Relaxed structures: Ag9In4 with Au on 7 of 36 Ag sites and Ga on 6 of 16 In sites

The cell and atoms relaxed within their starting symmetry. The learned potential PET-MAD chose the sites of any additives.

The crystal (Ag29Au7Ga6In10), relaxed in r2SCAN:
52
Lattice="9.8552 -0.0141 0.0188 -0.0143 9.8129 0.0244 0.019 0.0244 9.801" pbc="T T T"
Ag 3.517 -0.005 0.048
Ag 0.044 3.501 0.049
Ag 0.024 6.287 0.029
In 2.995 3.109 0.358
Ga 6.676 6.926 0.381
Ag 1.024 1.023 1.079
Ag 8.754 8.716 1.141
Au 7.631 4.678 1.28
Ag 4.799 5.028 1.49
Ag 8.084 1.774 1.66
Ag 5.223 1.969 1.716
Ag 1.7 8.106 1.767
Au 4.688 7.981 1.878
Au 1.842 5.195 1.956
In 3.112 0.368 3.034
In 0.296 3.09 3.032
In 9.497 6.658 3.08
In 6.777 9.527 3.111
Ag 6.599 6.435 3.319
Ag 3.547 3.449 3.506
Ga 6.386 3.677 3.514
Ag 9.804 9.786 3.573
Ga 3.577 6.324 3.656
Au 8.021 1.908 4.583
Au 1.841 8.06 4.701
Ag 4.955 1.446 4.897
Ag 1.458 4.842 4.947
Ag 5.019 8.341 4.987
Ag 8.41 4.991 5.083
Ag 1.877 1.836 5.185
Ag 7.956 7.904 5.326
Ga 5.992 5.932 5.974
Ga 3.723 3.633 6.242
Ag -0.002 9.817 6.342
Ag 6.519 3.338 6.492
Ag 3.379 6.465 6.476
In 6.829 0.347 6.754
In 9.492 3.033 6.816
In 0.346 6.75 6.802
In 3.176 9.48 6.852
Au 1.864 4.578 7.911
Ag 5.374 7.819 7.95
Ag 1.733 1.685 8.094
Au 4.687 1.898 8.076
Ag 7.877 5.255 8.099
Ag 8.174 8.099 8.219
Ag 5.013 4.896 8.446
Ag 8.835 1.034 8.812
Ag 1.065 8.779 8.817
Ga 6.867 2.88 9.298
In 3.069 6.752 9.481
Ag 6.324 9.807 9.833
